Relaxed structures from a DFT study of the fcc Cu(111) / 7 atomic planes of Ta-terminated rock-salt TaN(111) / 4 atomic planes of hcp Ru(0001) / fcc Cu(111) junction

They can include metastable forms and reference structures, such as a clean host or a free molecule. Learned potentials proposed many of the starting structures, and made any amorphous part.

One of the parted halves (Cu65), relaxed in r2SCAN with the first 26 atoms held:
65
Lattice="9.2216 0 0 -4.6108 7.9861 0 0 0 51" pbc="T T F"
Cu 1.943 0.397 41.746
Cu -0.539 1.011 41.746
Cu 6.199 1.625 41.746
Cu 3.717 2.24 41.746
Cu 1.234 2.854 41.746
Cu -1.249 3.468 41.746
Cu 5.49 4.083 41.746
Cu 3.007 4.697 41.746
Cu 0.525 5.311 41.746
Cu -1.958 5.926 41.746
Cu 4.781 6.54 41.746
Cu 2.298 7.154 41.746
Cu -0.185 7.769 41.746
Cu 7.263 0.602 43.793
Cu 4.781 1.216 43.793
Cu 2.298 1.83 43.793
Cu -0.185 2.445 43.793
Cu 6.554 3.059 43.793
Cu 4.071 3.673 43.793
Cu 1.589 4.288 43.793
Cu -0.894 4.902 43.793
Cu 5.845 5.516 43.793
Cu 3.362 6.13 43.793
Cu 0.879 6.745 43.793
Cu -1.603 7.359 43.793
Cu -4.086 7.973 43.793
Cu 1.943 0.391 35.642
Cu -0.541 1.006 35.639
Cu 6.198 1.621 35.641
Cu 3.716 2.235 35.641
Cu 1.235 2.848 35.643
Cu -1.249 3.462 35.642
Cu 5.49 4.078 35.642
Cu 3.008 4.693 35.642
Cu 0.523 5.303 35.645
Cu -1.959 5.92 35.643
Cu 4.779 6.535 35.641
Cu 2.296 7.149 35.639
Cu -0.186 7.764 35.644
Cu 7.261 0.597 37.661
Cu 4.779 1.213 37.664
Cu 2.298 1.824 37.664
Cu -0.185 2.439 37.663
Cu 6.554 3.053 37.663
Cu 4.072 3.67 37.664
Cu 1.589 4.281 37.665
Cu -0.897 4.896 37.664
Cu 5.843 5.511 37.663
Cu 3.36 6.126 37.662
Cu 0.879 6.74 37.663
Cu -1.604 7.354 37.665
Cu -4.088 7.968 37.663
Cu 5.843 0.191 39.705
Cu 3.361 0.804 39.707
Cu 0.877 1.418 39.705
Cu 7.617 2.033 39.704
Cu 5.135 2.648 39.706
Cu 2.652 3.262 39.705
Cu 0.167 3.876 39.705
Cu -2.316 4.491 39.706
Cu 4.424 5.107 39.706
Cu 1.941 5.719 39.705
Cu -0.54 6.333 39.706
Cu -3.024 6.947 39.705
Cu 3.714 7.562 39.704
